Relaxed point defects in AlMg4Ag3In2S10 (C2)

Each is one defect in a periodic cell, named by the atoms that it adds and removes. Nearby atoms may have rearranged, and its site needn't be the most stable one. Unless it was free, the lattice is the bulk crystal's, which may come from another functional.

One interstitial Mg atom (Ag9Al3In6Mg13S30, charge +1, atomic moments summing to 0.6 μB), loosely relaxed in r2SCAN:
61
Lattice="6.2606 -8.6788 0.1191 6.2606 8.6788 0.1191 0.1724 0 12.7768" pbc="T T T"
Al 6.332 2.904 0.14
S 1.886 -1.227 0.493
S 8.128 -4.156 0.637
S 8.129 1.678 0.706
Mg 3.849 0.038 1.284
Mg 10.101 -2.877 1.382
Mg 10.12 2.956 1.368
S 5.729 -7.275 1.732
S 5.69 -1.556 1.84
S 5.702 4.271 1.845
Ag 7.686 5.789 2.52
Ag 7.668 -5.796 2.559
Ag 7.647 -0.019 2.566
S 3.289 -4.428 3.22
S 3.28 1.37 3.226
S 9.509 -1.566 3.312
In 5.132 -2.947 3.877
In 11.441 -0.093 3.881
In 5.171 2.828 3.873
S 7.085 1.497 4.52
S 7.099 7.257 4.49
S 7.057 -4.32 4.557
Mg 2.627 -0.016 5.115
Mg 8.901 -2.882 5.254
Mg 8.85 2.925 5.265
S 4.485 -1.462 5.726
S 4.431 4.27 5.737
S 10.837 1.459 5.849
Mg 6.484 -5.74 6.426
Ag 6.25 5.903 6.422
Ag 6.456 0.021 6.475
S 2.046 1.453 7.043
S 8.424 -1.455 7.167
S 8.244 4.366 7.242
Mg 3.954 -2.834 7.649
Mg 3.963 2.89 7.681
Mg 10.242 -0.029 7.818
Ag 10.23 2.876 7.974
S 5.922 -4.208 8.307
S 5.706 1.433 8.432
S 5.779 7.282 8.474
In 1.426 -0.056 8.958
In 7.833 -2.834 9.154
In 7.51 2.835 9.173
S 3.314 -1.518 9.588
S 3.362 4.228 9.626
S 9.438 1.276 9.825
Ag 5.229 -5.778 10.366
Ag 5.168 0 10.446
Ag 5.182 5.789 10.433
S 7.169 -7.307 11.097
S 7.136 -1.485 11.221
S 7.14 4.279 11.201
Mg 2.755 -2.828 11.558
Mg 2.766 2.93 11.58
Mg 8.987 0.015 11.853
S 4.719 -4.139 12.274
S 4.723 1.648 12.352
S 10.989 -1.255 12.459
Al 0.264 0.015 12.711
Al 6.508 -2.903 12.883

One interstitial Al atom (Ag9Al4In6Mg12S30, charge +3), loosely relaxed in r2SCAN:
61
Lattice="6.2606 -8.6788 0.1191 6.2606 8.6788 0.1191 0.1724 0 12.7768" pbc="T T T"
S 8.066 -4.151 0.621
S 1.788 -1.22 0.601
S 8.045 1.678 0.684
Mg 3.822 0.051 1.247
Mg 10.019 -2.871 1.34
Mg 9.981 2.966 1.441
S 5.631 -7.269 1.806
S 5.636 -1.536 1.836
S 5.641 4.303 1.836
Ag 7.713 5.666 2.429
Ag 7.68 -5.835 2.479
Ag 7.55 0.019 2.552
S 3.29 1.383 3.199
S 9.402 -1.577 3.307
S 9.481 4.256 3.444
In 11.211 -0.074 3.758
In 5.181 2.834 3.847
In 5.148 -2.966 3.862
S 7.041 -4.364 4.426
S 7.071 1.491 4.558
S 6.948 7.505 4.73
Mg 2.866 -0.026 5.063
Mg 8.771 -2.927 5.264
Mg 8.777 2.952 5.352
S 4.365 4.274 5.695
S 4.492 -1.579 5.797
S 10.769 1.246 5.926
Al 6.346 -8.601 6.504
Ag 6.338 -5.424 6.505
Ag 6.341 0.068 6.506
Ag 6.346 5.528 6.509
S 1.925 1.245 7.077
S 8.199 -1.576 7.214
S 8.329 4.272 7.316
Mg 3.924 -2.931 7.747
Mg 3.915 2.949 7.655
Mg 9.829 -0.025 7.942
S 5.746 7.503 8.276
S 5.619 1.49 8.458
S 5.653 -4.367 8.59
In 7.547 -2.964 9.148
In 1.481 -0.074 9.247
In 7.512 2.833 9.165
S 3.211 4.254 9.564
S 3.29 -1.579 9.703
S 9.403 1.38 9.809
Ag 5.007 -5.838 10.539
Ag 5.139 0.018 10.467
Ag 4.972 5.651 10.604
S 7.062 -7.271 11.199
S 7.057 -1.536 11.175
S 7.055 4.302 11.176
Mg 2.71 2.964 11.567
Mg 2.675 -2.87 11.672
Mg 8.871 0.051 11.762
S 4.648 1.681 12.329
S 4.628 -4.149 12.391
S 10.904 -1.22 12.411
Al 6.433 -8.672 12.892
Al 6.434 -2.904 12.893
Al 6.434 2.92 12.895

One interstitial Al atom (Ag9Al4In6Mg12S30, charge +2, atomic moments summing to 0.6 μB), loosely relaxed in r2SCAN:
61
Lattice="6.2606 -8.6788 0.1191 6.2606 8.6788 0.1191 0.1724 0 12.7768" pbc="T T T"
Al 6.267 2.911 0.126
S 8.083 -4.149 0.597
S 1.788 -1.251 0.583
S 8.028 1.675 0.762
Mg 3.809 0.028 1.222
Mg 10.053 -2.887 1.335
Mg 10.012 2.964 1.428
S 5.707 -7.199 1.622
S 5.629 -1.548 1.825
S 5.66 4.281 1.848
Ag 7.722 -5.867 2.467
Ag 7.576 -0.056 2.624
Ag 7.666 5.744 2.555
S 3.317 1.346 3.188
S 9.414 -1.668 3.293
S 9.468 4.253 3.441
In 5.145 -2.984 3.849
In 10.876 0.295 3.754
In 5.201 2.8 3.858
S 7.054 -4.371 4.405
S 7.086 1.464 4.591
S 6.764 7.643 4.652
Mg 2.749 -0.111 4.993
Mg 8.792 -2.93 5.258
Mg 8.881 2.857 5.355
S 4.372 4.249 5.69
S 4.459 -1.585 5.768
S 10.752 1.432 6.375
Ag 6.402 5.53 6.365
Al 6.277 -8.564 6.49
Ag 6.332 -5.244 6.526
Ag 6.36 -0.014 6.512
S 1.938 1.222 7.029
S 8.265 -1.572 7.244
S 8.329 4.255 7.282
Mg 3.876 2.908 7.627
Mg 3.923 -2.951 7.723
Mg 9.885 -0.056 8.13
S 5.805 7.435 8.268
S 5.619 1.479 8.424
S 5.662 -4.326 8.657
In 7.508 2.829 9.138
In 7.58 -2.948 9.172
In 1.526 -0.093 9.182
S 3.23 4.236 9.554
S 3.32 -1.606 9.686
S 9.341 1.373 9.941
Ag 5.146 0.024 10.434
Ag 5.003 -5.878 10.539
Ag 5.022 5.715 10.459
S 7.098 -7.295 11.13
S 7.06 -1.525 11.2
S 7.046 4.286 11.168
Mg 2.709 2.949 11.557
Mg 2.664 -2.88 11.65
Mg 8.86 0.031 11.88
S 4.655 1.669 12.321
S 4.621 -4.141 12.37
S 10.918 -1.25 12.382
Al 0.192 -0.004 12.714
Al 6.435 -2.92 12.894

One interstitial In atom (Ag9Al3In7Mg12S30, charge +3), relaxed in r2SCAN:
61
Lattice="6.2606 -8.6788 0.1191 6.2606 8.6788 0.1191 0.1724 0 12.7768" pbc="T T T"
Al 6.33 2.91 0.132
S 1.888 -1.232 0.51
S 8.15 -4.127 0.651
S 8.131 1.671 0.658
Mg 3.858 0.038 1.264
Mg 10.121 -2.851 1.418
Mg 10.093 2.952 1.362
S 5.715 -7.281 1.786
S 5.728 -1.543 1.801
S 5.719 4.281 1.844
Ag 7.725 -5.839 2.463
Ag 7.646 0.016 2.525
Ag 7.673 5.81 2.534
S 3.278 -4.416 3.211
S 3.303 1.373 3.212
S 9.526 -1.481 3.355
In 5.091 -2.896 3.814
In 5.203 2.818 3.841
In 11.495 -0.11 3.852
S 7.103 -4.282 4.455
S 7.104 1.477 4.511
S 7.096 7.277 4.523
Mg 2.672 -0.022 5.073
Mg 8.795 2.971 5.238
Mg 8.97 -2.862 5.265
S 4.515 -1.462 5.719
S 4.454 4.253 5.719
S 10.832 1.474 5.87
In 6.566 -5.715 6.378
Ag 6.21 5.9 6.423
Ag 6.454 0.051 6.464
S 2.09 1.419 7.07
S 8.365 -1.495 7.188
S 8.268 4.343 7.255
Mg 3.903 -2.785 7.635
Mg 4.012 2.92 7.681
Mg 10.217 -0.104 7.845
Ag 10.174 2.891 8.047
S 5.891 -4.227 8.316
S 5.698 1.417 8.433
S 5.78 7.249 8.478
In 1.39 -0.091 9.054
In 7.875 -2.855 9.167
In 7.458 2.842 9.203
S 3.329 -1.498 9.595
S 3.342 4.214 9.63
S 9.423 1.263 9.78
Ag 5.131 -5.873 10.484
Ag 5.165 0.016 10.472
Ag 5.144 5.791 10.458
S 7.145 -7.291 11.143
S 7.122 -1.529 11.148
S 7.123 4.295 11.191
Mg 2.747 -2.822 11.563
Mg 2.767 2.929 11.616
Mg 8.981 -0.01 11.828
S 4.708 -4.143 12.269
S 4.726 1.654 12.345
S 10.981 -1.251 12.473
Al 0.261 -0.005 12.744
Al 6.512 -2.926 12.86

One interstitial In atom (Ag9Al3In7Mg12S30, charge +1), loosely relaxed in r2SCAN:
61
Lattice="6.2606 -8.6788 0.1191 6.2606 8.6788 0.1191 0.1724 0 12.7768" pbc="T T T"
S 1.845 -1.122 0.345
S 8.012 1.637 0.64
S 8.002 -4.117 0.678
Mg 3.761 0.118 1.311
Mg 9.966 2.958 1.325
Mg 9.983 -2.846 1.383
S 5.601 4.283 1.746
S 5.573 -7.242 1.752
S 5.586 -1.496 1.816
Ag 7.716 5.731 2.065
Ag 7.567 -5.801 2.582
Ag 7.602 -0.038 2.559
S 3.274 1.495 3.244
S 9.445 4.258 3.336
S 9.484 -1.567 3.387
In 5.075 -2.92 3.843
In 11.266 0.038 3.911
S 0.901 -1.029 3.982
In 5.169 2.899 3.955
S 6.946 -4.278 4.511
S 6.983 1.383 4.556
In 6.901 5.265 4.763
Mg 2.621 0.162 5.177
Mg 8.693 -2.857 5.332
Mg 8.798 2.779 5.273
S 4.287 -1.519 5.712
S 10.674 1.391 5.862
S 4.148 4.23 5.902
Ag 6.305 -5.715 6.49
Ag 6.227 -0.051 6.511
S 1.947 1.406 7.136
S 8.239 -1.462 7.265
S 8.341 4.202 7.283
Ag 5.97 5.222 7.397
Mg 3.9 -2.896 7.68
Mg 10.091 0.007 7.793
Mg 3.76 2.818 7.843
S 5.683 -4.278 8.465
S 5.661 1.484 8.453
S 5.651 7.36 8.499
In 1.35 -0.046 9.01
In 7.584 -2.942 9.125
In 7.598 2.735 9.162
S 3.233 -1.515 9.56
S 9.452 -4.404 9.818
S 9.502 1.327 9.764
Ag 5.054 -5.754 10.408
Ag 5.095 -0.001 10.424
Ag 5.121 5.764 10.397
S 7.023 -7.265 11.121
S 7.073 4.251 11.127
S 7.043 -1.514 11.164
Mg 2.67 -2.835 11.487
Mg 2.613 2.95 11.636
Mg 8.913 0.021 11.714
S 4.598 -4.102 12.312
S 4.602 1.659 12.307
S 10.887 -1.255 12.452
Al 6.399 2.892 12.838
Al 6.396 -2.866 12.878
Al 12.651 0.049 12.948

One interstitial In atom (Ag9Al3In7Mg12S30, charge +2, atomic moments summing to 0.7 μB), loosely relaxed in r2SCAN:
61
Lattice="6.2606 -8.6788 0.1191 6.2606 8.6788 0.1191 0.1724 0 12.7768" pbc="T T T"
Al 6.336 2.907 0.132
S 1.886 -1.227 0.506
S 8.125 -4.162 0.627
S 8.143 1.686 0.684
Mg 3.85 0.046 1.271
Mg 10.103 -2.894 1.353
Mg 10.114 2.961 1.393
S 5.703 -7.308 1.784
S 5.699 -1.541 1.832
S 5.708 4.275 1.838
Ag 7.661 -5.817 2.509
Ag 7.648 0.003 2.544
Ag 7.685 5.789 2.521
S 3.284 -4.42 3.238
S 3.26 1.375 3.211
S 9.487 -1.584 3.291
In 11.427 -0.184 3.816
In 5.148 2.828 3.846
In 5.12 -2.924 3.857
S 7.089 -4.303 4.507
S 7.032 1.469 4.505
S 7.081 7.264 4.489
Mg 2.633 -0.021 5.086
Mg 8.785 2.898 5.223
Mg 8.933 -2.873 5.274
S 4.479 -1.47 5.726
S 10.66 1.279 5.719
S 4.459 4.277 5.73
Ag 6.294 5.871 6.425
In 6.446 -5.729 6.461
Ag 6.435 0.025 6.481
S 2.117 1.428 7.058
S 8.37 -1.492 7.202
S 8.331 4.309 7.259
Mg 3.939 -2.769 7.689
Mg 3.996 2.926 7.684
Mg 10.228 -0.097 7.787
Ag 10.325 2.868 7.928
S 5.711 1.443 8.442
S 5.898 -4.046 8.516
S 5.8 7.269 8.451
In 1.412 -0.046 9
In 7.886 -2.786 9.227
In 7.514 2.831 9.184
S 3.303 -1.484 9.629
S 3.356 4.249 9.628
S 9.478 1.3 9.755
Ag 5.193 -5.77 10.408
Ag 5.198 5.799 10.427
Ag 5.183 0.003 10.456
S 7.141 -7.29 11.124
S 7.17 -1.457 11.228
S 7.146 4.278 11.187
Mg 2.755 -2.831 11.577
Mg 2.765 2.925 11.576
Mg 9.033 0.055 11.824
S 4.717 -4.129 12.31
S 4.727 1.655 12.344
S 10.995 -1.253 12.448
Al 0.264 0.007 12.731
Al 6.514 -2.897 12.884

S in place of one Ag atom (Ag8Al3In6Mg12S31, charge +1), loosely relaxed in r2SCAN:
60
Lattice="6.2606 -8.6788 0.1191 6.2606 8.6788 0.1191 0.1724 0 12.7768" pbc="T T T"
Al 12.487 -0.022 0.239
S 1.752 -1.297 0.509
S 8.011 -4.171 0.649
S 8.016 1.805 0.694
Mg 3.75 -0.047 1.236
Mg 9.892 -2.825 1.462
Mg 10.097 2.983 1.473
S 5.623 -1.533 1.794
S 5.549 4.303 1.845
S 5.608 -7.354 1.864
Ag 7.566 -5.818 2.572
Ag 7.584 5.793 2.579
S 8.069 0.673 2.8
S 3.16 1.274 3.203
S 3.216 -4.377 3.265
S 9.411 -1.537 3.495
In 5.14 -2.909 3.836
In 4.919 2.825 3.78
In 11.345 -0.069 4.061
S 7.086 1.55 4.426
S 6.985 -4.33 4.533
S 6.983 7.246 4.55
Mg 2.531 -0.048 5.19
Mg 8.957 2.978 5.339
Mg 8.795 -2.999 5.373
S 4.433 -1.477 5.729
S 4.457 4.21 5.738
S 10.65 1.37 5.937
Ag 6.364 -5.798 6.515
Ag 6.398 -0.061 6.483
Ag 6.351 5.807 6.536
S 2.046 1.364 7.122
S 8.343 -1.534 7.266
S 8.329 4.319 7.256
Mg 3.937 -2.872 7.699
Mg 3.884 2.843 7.711
Mg 10.158 -0.025 7.895
S 5.764 1.485 8.358
S 5.71 -4.3 8.462
S 5.699 7.248 8.513
In 1.36 -0.089 8.999
In 7.615 -2.976 9.138
In 7.631 2.841 9.098
S 3.259 -1.532 9.635
S 3.238 4.22 9.634
S 9.458 1.347 9.82
Ag 5.146 0.036 10.34
Ag 5.116 -5.81 10.392
Ag 5.043 5.803 10.48
S 7.036 -7.354 11.168
S 7.039 -1.541 11.168
S 7.034 4.244 11.158
Mg 2.664 -2.877 11.564
Mg 2.612 2.913 11.577
Mg 8.863 0.018 11.749
S 4.616 -4.182 12.318
S 4.595 1.623 12.315
S 10.82 -1.246 12.528
Al 6.383 -2.909 12.888
Al 6.288 2.963 12.874

S in place of one Mg atom (Ag9Al3In6Mg11S31, charge +2), loosely relaxed in r2SCAN:
60
Lattice="6.2606 -8.6788 0.1191 6.2606 8.6788 0.1191 0.1724 0 12.7768" pbc="T T T"
Al 0.024 0.019 0.018
S 1.816 -1.242 0.579
S 8.087 -4.11 0.667
S 8.072 1.621 0.667
Mg 3.819 0.063 1.197
Mg 10.081 -2.845 1.381
Mg 10.05 2.886 1.385
S 5.684 -1.483 1.819
S 5.661 4.263 1.833
S 5.72 -7.284 1.885
Ag 7.659 5.726 2.479
Ag 7.727 -0.023 2.615
Ag 7.665 -5.601 2.673
S 3.2 1.445 3.069
S 9.615 -1.552 3.4
S 9.427 4.178 3.366
In 5.051 -3.015 3.681
In 5.086 2.817 3.864
In 11.374 0.036 4.008
S 6.957 1.429 4.545
S 6.904 -4.202 4.628
S 7.176 7.129 4.688
S 2.455 -0.33 5.141
Mg 8.794 -2.856 5.317
Mg 8.798 2.791 5.311
S 4.144 -1.494 5.65
S 4.365 4.287 5.726
S 10.723 1.389 5.914
Ag 6.166 -0.009 6.476
Ag 6.399 -5.744 6.606
Ag 6.265 5.655 6.657
S 8.199 -1.436 7.214
S 8.298 4.223 7.231
S 1.971 1.469 7.258
Mg 3.898 2.913 7.718
Mg 3.775 -2.94 7.817
Mg 10.107 -0.026 7.832
S 5.69 7.283 8.446
S 5.681 -4.238 8.463
S 5.678 1.477 8.461
In 7.618 -2.917 9.11
In 1.302 -0.035 9.073
In 7.607 2.786 9.139
S 3.244 4.307 9.619
S 3.203 -1.503 9.668
S 9.52 1.364 9.753
Ag 5.094 -5.744 10.427
Ag 5.104 0.006 10.431
Ag 5.139 5.804 10.436
S 7.063 -7.272 11.216
S 7.075 -1.51 11.158
S 7.092 4.257 11.154
Mg 2.677 -2.856 11.608
Mg 2.685 2.975 11.572
Mg 8.948 0.043 11.7
S 4.662 1.687 12.295
S 4.654 -4.129 12.375
S 10.931 -1.221 12.464
Al 6.462 -2.877 12.867
Al 6.47 2.898 12.878

S in place of one Mg atom (Ag9Al3In6Mg11S31, charge -2), loosely relaxed in r2SCAN:
60
Lattice="6.2606 -8.6788 0.1191 6.2606 8.6788 0.1191 0.1724 0 12.7768" pbc="T T T"
Al 6.257 -2.948 0.215
Al 6.067 2.805 0.172
Al 6.246 8.622 0.162
S 1.761 -1.199 0.594
S 4.16 1.525 0.623
S 8.065 -4.2 0.711
S 7.969 1.639 0.694
Mg 10.005 -2.868 1.461
Mg 9.927 2.925 1.459
S 5.583 -1.578 1.836
S 5.548 -7.321 1.865
S 5.652 4.334 1.892
Ag 7.499 -0.096 2.569
Ag 7.61 5.887 2.605
Ag 7.544 -5.803 2.704
S 3.171 1.401 3.324
S 9.439 -1.545 3.425
S 9.429 4.25 3.426
In 5.085 -2.929 3.827
In 5.009 2.849 3.9
In 11.328 -0.064 4.036
S 6.974 1.522 4.489
S 6.933 -4.292 4.639
S 6.967 7.304 4.636
Mg 2.564 0.02 5.182
Mg 8.791 -2.94 5.332
Mg 8.753 2.876 5.33
S 4.369 -1.532 5.77
S 4.387 4.302 5.836
S 10.596 1.373 5.925
Ag 6.412 -0.104 6.35
Ag 6.326 -5.864 6.561
Ag 6.328 5.807 6.596
S 2.063 1.371 7.195
S 8.309 -1.551 7.299
S 8.287 4.269 7.287
Mg 3.892 -2.951 7.689
Mg 3.91 2.872 7.769
Mg 10.111 -0.011 7.884
S 5.829 1.516 8.276
S 5.694 -4.328 8.508
S 5.664 7.303 8.556
In 1.347 -0.065 9.068
In 7.641 -3.04 9.164
In 7.586 2.901 9.243
S 3.152 -1.661 9.621
S 3.226 4.186 9.722
S 9.448 1.354 9.811
Ag 5.288 -0.434 9.868
Ag 5.097 -5.822 10.484
Ag 5.12 5.734 10.501
S 7.073 -7.326 11.222
S 7.101 -1.632 11.206
S 5.001 1.659 11.326
S 7.11 4.306 11.291
Mg 2.665 -2.779 11.748
Mg 8.847 0.047 11.77
Mg 2.799 2.774 11.766
S 4.62 -4.181 12.394
S 10.817 -1.236 12.505

S in place of one Mg atom (Ag9Al3In6Mg11S31, charge -4), loosely relaxed in r2SCAN:
60
Lattice="6.2606 -8.6788 0.1191 6.2606 8.6788 0.1191 0.1724 0 12.7768" pbc="T T T"
Al 6.243 2.93 0.122
S 1.773 -1.228 0.497
S 8.026 -4.12 0.572
S 8.009 1.636 0.66
Mg 3.763 0.076 1.226
Mg 9.999 2.986 1.359
Mg 9.965 -2.853 1.507
S 5.572 -7.175 1.685
S 5.609 -1.523 1.733
S 5.658 4.309 1.828
Ag 7.649 -5.883 2.441
Ag 7.609 -0.08 2.646
Ag 7.408 6.309 2.872
S 3.209 1.314 3.145
S 9.46 4.283 3.317
S 9.435 -1.566 3.416
In 5.011 2.749 3.817
In 5.118 -2.958 3.869
In 11.983 -0.306 4.108
S 6.976 -4.435 4.426
S 7.037 1.602 4.465
Mg 8.699 -2.956 5.209
S 1.799 -2.184 5.219
Mg 8.909 2.875 5.279
S 4.939 -1.416 5.681
S 4.305 4.219 5.693
S 1.721 -0.224 5.846
S 10.572 1.258 5.885
Ag 5.957 -5.651 6.432
Ag 6.724 0.127 6.524
Ag 6.122 5.582 6.639
Mg 3.738 -2.686 7.339
S 8.4 -1.649 7.273
S 8.345 4.128 7.336
Mg 10.167 -0.073 7.827
Mg 3.94 2.995 7.784
S 7.962 -6.393 7.855
In 1.363 -0.019 8.368
S 5.444 -4.101 8.483
S 5.732 1.505 8.453
S 5.655 7.199 8.53
In 7.574 -3.144 9.041
In 7.705 2.72 9.179
S 3.138 -1.453 9.431
S 9.542 1.236 9.839
S 3.357 4.403 9.774
Ag 5.241 -5.813 10.346
Ag 5.046 -0.065 10.34
Ag 5.213 5.871 10.6
S 7.082 -7.395 11.088
S 7.042 -1.553 11.09
S 7.129 4.24 11.17
Mg 2.647 -2.72 11.439
Mg 2.583 2.893 11.511
Mg 8.889 -0.04 11.776
S 4.565 -4.083 12.244
S 4.644 1.677 12.252
S 10.87 -1.23 12.573
Al 6.391 -2.884 12.815
Al 6.412 -8.565 12.87

S in place of one Mg atom (Ag9Al3In6Mg11S31, charge +1, atomic moments summing to 0.7 μB), relaxed in r2SCAN:
60
Lattice="6.2606 -8.6788 0.1191 6.2606 8.6788 0.1191 0.1724 0 12.7768" pbc="T T T"
Al 0.04 0.025 0.022
S 8.08 -4.08 0.642
S 1.84 -1.224 0.564
S 8.075 1.624 0.655
Mg 3.809 0.124 1.238
Mg 10.08 -2.85 1.39
Mg 10.061 2.877 1.383
S 5.671 -1.47 1.809
S 5.669 4.264 1.819
S 5.717 -7.303 1.9
Ag 7.662 5.722 2.455
Ag 7.636 -5.591 2.633
Ag 7.72 -0.021 2.617
S 3.188 1.489 3.095
S 9.611 -1.549 3.4
S 9.448 4.167 3.351
In 5.067 -3.012 3.685
In 5.066 2.817 3.866
In 11.429 -0.019 4.031
S 6.96 1.443 4.54
S 6.922 -4.205 4.616
S 7.099 7.003 4.647
S 2.405 -0.486 5.198
Mg 8.803 -2.865 5.314
Mg 8.811 2.789 5.298
S 4.139 -1.585 5.657
S 4.37 4.293 5.738
S 10.72 1.365 5.903
Ag 6.18 -0.021 6.467
Ag 6.344 -5.733 6.588
Ag 6.258 5.634 6.705
S 8.21 -1.446 7.215
S 8.307 4.202 7.234
S 1.987 1.572 7.284
Mg 3.901 2.945 7.745
Mg 3.764 -2.933 7.815
Mg 10.123 -0.038 7.831
S 5.68 1.488 8.45
S 5.657 -4.22 8.488
S 5.712 7.31 8.471
In 1.319 0.037 9.025
In 7.606 -2.924 9.107
In 7.607 2.774 9.133
S 3.177 -1.487 9.654
S 9.515 -4.334 9.767
S 9.521 1.352 9.752
Ag 5.098 -5.756 10.431
Ag 5.097 -0.007 10.402
Ag 5.158 5.821 10.449
S 7.072 -1.492 11.147
S 7.107 4.257 11.149
S 7.069 -7.26 11.229
Mg 2.682 -2.838 11.598
Mg 2.689 2.983 11.577
Mg 8.957 0.036 11.702
S 4.67 1.687 12.275
S 4.649 -4.122 12.376
S 10.939 -1.215 12.485
Al 6.452 -2.856 12.856
Al 6.468 2.901 12.868

S in place of one Mg atom (Ag9Al3In6Mg11S31, charge -1, atomic moments summing to 0.7 μB), loosely relaxed in r2SCAN:
60
Lattice="6.2606 -8.6788 0.1191 6.2606 8.6788 0.1191 0.1724 0 12.7768" pbc="T T T"
Al 6.235 -2.933 0.22
Al 6.162 2.825 0.174
Al 6.246 8.621 0.173
S 1.781 -1.189 0.61
S 4.131 1.55 0.618
S 8.051 -4.187 0.707
S 7.982 1.599 0.711
Mg 9.999 -2.867 1.465
Mg 9.946 2.915 1.461
S 5.571 -1.559 1.84
S 5.564 -7.322 1.871
S 5.634 4.289 1.885
Ag 7.492 -0.109 2.62
Ag 7.601 5.856 2.578
Ag 7.586 -5.81 2.682
S 3.189 1.374 3.298
S 9.446 -1.552 3.428
S 9.422 4.244 3.418
In 5.081 -2.935 3.826
In 5.017 2.819 3.939
In 11.329 -0.064 4.04
S 6.98 1.502 4.532
S 6.944 -4.305 4.607
S 6.97 7.283 4.601
Mg 2.558 -0.003 5.169
Mg 8.786 -2.942 5.333
Mg 8.777 2.872 5.334
S 4.373 -1.536 5.769
S 4.39 4.299 5.835
S 10.616 1.374 5.928
Ag 6.377 -0.084 6.403
Ag 6.341 -5.838 6.549
Ag 6.335 5.816 6.567
S 2.059 1.36 7.174
S 8.303 -1.541 7.292
S 8.286 4.275 7.28
Mg 3.89 -2.945 7.697
Mg 3.884 2.872 7.754
Mg 10.124 -0.021 7.874
S 5.812 1.518 8.327
S 5.694 -4.325 8.5
S 5.669 7.275 8.542
In 1.34 -0.079 9.042
In 7.628 -3.022 9.153
In 7.636 2.896 9.222
S 3.174 -1.633 9.642
S 3.217 4.194 9.711
S 9.463 1.337 9.812
Ag 5.28 -0.343 9.928
Ag 5.097 -5.81 10.471
Ag 5.112 5.737 10.492
S 7.048 -7.351 11.207
S 7.077 -1.61 11.209
S 7.115 4.295 11.278
S 4.951 1.731 11.382
Mg 2.673 2.82 11.712
Mg 2.674 -2.781 11.754
Mg 8.876 0.023 11.767
S 4.618 -4.186 12.393
S 10.837 -1.26 12.51

S in place of one Mg atom (Ag9Al3In6Mg11S31, charge -3, atomic moments summing to 0.7 μB), relaxed in r2SCAN:
60
Lattice="6.2606 -8.6788 0.1191 6.2606 8.6788 0.1191 0.1724 0 12.7768" pbc="T T T"
S 1.832 -1.201 0.458
S 8.075 -4.097 0.596
S 8.056 1.637 0.681
Mg 3.823 0.091 1.216
Mg 10.061 2.96 1.371
Mg 10.023 -2.839 1.491
S 5.643 -7.215 1.785
S 5.664 -1.498 1.801
S 5.675 4.29 1.821
Ag 7.681 -5.785 2.507
Ag 7.476 6.158 2.583
Ag 7.703 -0.069 2.681
S 3.205 1.323 3.118
S 9.452 4.26 3.296
S 9.566 -1.555 3.46
In 5.018 2.723 3.805
In 5.036 -2.926 3.901
In 11.787 -0.152 4.173
S 6.948 -4.322 4.459
S 7.008 1.548 4.516
S 7.491 6.511 4.986
Mg 8.744 -2.944 5.255
Mg 8.826 2.93 5.27
S 1.423 -0.212 5.588
S 4.493 -1.452 5.711
S 4.258 4.15 5.69
S 10.536 1.354 5.928
Ag 6.094 -5.691 6.432
Ag 6.438 -0.063 6.43
Ag 5.998 5.516 6.746
S 8.339 -1.581 7.26
S 8.341 4.255 7.299
Mg 3.932 -2.837 7.578
S 1.785 2.132 7.702
Mg 10.143 -0.044 7.842
Mg 3.978 2.947 7.798
In 1.41 -0.163 8.186
S 5.801 1.5 8.413
S 5.632 7.205 8.539
S 5.618 -4.212 8.562
In 7.655 -3.054 9.11
In 7.726 2.781 9.13
S 3.173 -1.451 9.447
S 9.561 1.304 9.823
S 3.387 4.384 9.76
Ag 5.082 -0.022 10.311
Ag 5.262 -5.845 10.485
Ag 5.224 5.865 10.635
S 7.13 -7.388 11.119
S 7.066 -1.516 11.131
S 7.164 4.251 11.158
Mg 2.687 -2.735 11.445
Mg 2.615 2.896 11.53
Mg 8.929 0.009 11.759
S 4.694 1.683 12.243
S 4.613 -4.064 12.291
S 10.902 -1.193 12.58
Al 6.459 -8.547 12.878
Al 6.435 -2.86 12.867
Al 6.465 2.926 12.885

S in place of one Al atom (Ag9Al2In6Mg12S31, charge +1), loosely relaxed in r2SCAN:
60
Lattice="6.2606 -8.6788 0.1191 6.2606 8.6788 0.1191 0.1724 0 12.7768" pbc="T T T"
S 6.252 8.439 0.127
S 1.604 -1.44 0.594
S 8.064 -4.13 0.652
S 8.085 1.602 0.679
Mg 3.737 0.071 1.298
Mg 10.009 2.957 1.444
Mg 10.024 -2.972 1.547
S 5.557 -1.525 1.822
S 5.633 4.173 1.848
S 5.586 -7.18 2.066
Ag 7.537 -5.713 2.633
Ag 7.53 -0.042 2.592
Ag 7.487 5.682 2.786
S 3.155 1.371 3.227
S 9.466 -1.505 3.359
S 9.452 4.268 3.399
In 5.063 -2.924 3.92
In 5.072 2.775 3.93
In 11.299 -0.002 4.096
S 7.004 1.473 4.541
S 6.983 -4.238 4.564
S 6.944 7.298 4.582
Mg 2.527 -0.002 5.152
Mg 8.819 -2.865 5.299
Mg 8.786 2.889 5.327
S 4.397 4.304 5.737
S 4.371 -1.464 5.766
S 10.635 1.443 5.96
Ag 6.352 -5.745 6.514
Ag 6.343 0.007 6.511
Ag 6.331 5.776 6.55
S 2.074 1.446 7.043
S 8.328 -1.463 7.24
S 8.302 4.299 7.268
Mg 3.867 -2.856 7.711
Mg 3.919 2.897 7.678
Mg 10.168 0.004 7.858
S 5.704 -4.225 8.442
S 5.694 1.478 8.474
S 5.754 7.336 8.47
In 1.407 0.038 8.934
In 7.635 -2.924 9.087
In 7.627 2.78 9.085
S 3.258 4.282 9.6
S 3.227 -1.497 9.657
S 9.539 1.373 9.783
Ag 5.205 5.705 10.249
Ag 5.155 -5.708 10.37
Ag 5.166 -0.044 10.422
S 7.13 -7.137 10.946
S 7.14 -1.527 11.184
S 7.067 4.18 11.165
Mg 2.665 -2.958 11.471
Mg 2.707 2.971 11.554
Mg 8.969 0.06 11.71
S 4.623 1.607 12.33
S 4.627 -4.125 12.356
S 11.066 -1.452 12.44
Al 6.434 -2.876 12.89
Al 6.441 2.819 12.892
